Relaxed surfaces of YSe (R3m)

Miller indices refer to the conventional cell with roughly a = 4.0 Å, c = 21.3 Å. A slab's termination, or an adsorbate's site, needn't be the most stable one. Unless it was free, the lattice is the bulk crystal's, which may come from another functional.

A (01-12) slab (6 Se and 6 Y atoms), relaxed in RPBE with the first 7 atoms held:
12
Lattice="4.0116 0 0 0 7.53 0 0 0 23.6081" pbc="T T F"
Se 0 0.996 6.473
Y 2.006 6.576 7.096
Se 0 4.564 7.338
Y 2.006 2.537 8.073
Se 2.006 7.518 9.706
Y 0 5.382 10.232
Se 2.006 3.463 10.829
Y 0 1.476 11.475
Se 0 6.389 13.003
Y 2.006 4.249 13.468
Y 2.006 0.472 14.337
Se 0 2.484 14.493

A (01-12) slab with N added as an adsorbate (1 N, 12 Se and 12 Y atoms), relaxed in RPBE with the first 14 atoms held:
25
Lattice="-8.0232 0 0 -4.0116 -7.53 0 0 0 23.6081" pbc="T T F"
Se -8.023 -6.534 6.473
Se -4.012 -6.534 6.473
Y -6.017 -0.953 7.096
Y -2.006 -0.953 7.096
Se -8.023 -2.966 7.338
Se -4.012 -2.966 7.338
Y -10.029 -4.993 8.073
Y -6.017 -4.993 8.073
Se -6.017 -0.012 9.706
Se -2.006 -0.012 9.706
Y -8.023 -2.148 10.232
Y -4.012 -2.148 10.232
Se -10.029 -4.067 10.829
Se -6.017 -4.067 10.829
Y -7.978 -6.027 11.414
Y -4.057 -6.027 11.414
Se -8.076 -1.081 12.923
Se -3.959 -1.081 12.923
Y -2.006 -3.248 13.42
Y -6.018 -2.948 14.166
Y -6.017 -7.006 14.258
Se -8.036 -5.038 14.433
Se -3.999 -5.038 14.433
Y -10.029 -7.183 14.664
N -6.017 -1.468 15.549

A (01-12) slab with N added as an adsorbate (1 N, 12 Se and 12 Y atoms), relaxed in RPBE with the first 14 atoms held:
25
Lattice="-8.0232 0 0 -4.0116 -7.53 0 0 0 23.6081" pbc="T T F"
Se -8.023 -6.534 6.473
Se -4.012 -6.534 6.473
Y -6.017 -0.953 7.096
Y -2.006 -0.953 7.096
Se -8.023 -2.966 7.338
Se -4.012 -2.966 7.338
Y -10.029 -4.993 8.073
Y -6.017 -4.993 8.073
Se -6.017 -0.012 9.706
Se -2.006 -0.012 9.706
Y -8.023 -2.148 10.232
Y -4.012 -2.148 10.232
Se -10.029 -4.067 10.829
Se -6.017 -4.067 10.829
Y -8.004 -6.023 11.384
Y -4.035 -6.037 11.386
Se -8.111 -1.051 12.82
Se -4.042 -1.016 12.927
Y -5.828 -3.244 13.677
Se -3.908 -5.177 14.323
Y -5.981 -7.084 14.353
Se -8.043 -5.079 14.513
Y -10.142 -7.429 14.561
N -6.404 -1.905 15.385
Y -8.274 -2.464 15.925

A (01-12) slab (12 Se and 12 Y atoms), relaxed in RPBE with the first 14 atoms held:
24
Lattice="-8.0232 0 0 -4.0116 -7.53 0 0 0 23.6081" pbc="T T F"
Se -8.023 -6.534 6.473
Se -4.012 -6.534 6.473
Y -6.017 -0.953 7.096
Y -2.006 -0.953 7.096
Se -8.023 -2.966 7.338
Se -4.012 -2.966 7.338
Y -10.029 -4.993 8.073
Y -6.017 -4.993 8.073
Se -6.017 -0.012 9.706
Se -2.006 -0.012 9.706
Y -8.023 -2.148 10.232
Y -4.012 -2.148 10.232
Se -10.029 -4.067 10.829
Se -6.017 -4.067 10.829
Y -8.024 -6.055 11.473
Y -4.011 -6.055 11.473
Se -8.022 -1.143 12.998
Se -4.013 -1.143 12.998
Y -6.018 -3.284 13.467
Y -2.006 -3.283 13.468
Y -10.029 -7.059 14.338
Y -6.017 -7.058 14.329
Se -8.024 -5.048 14.494
Se -4.011 -5.048 14.494
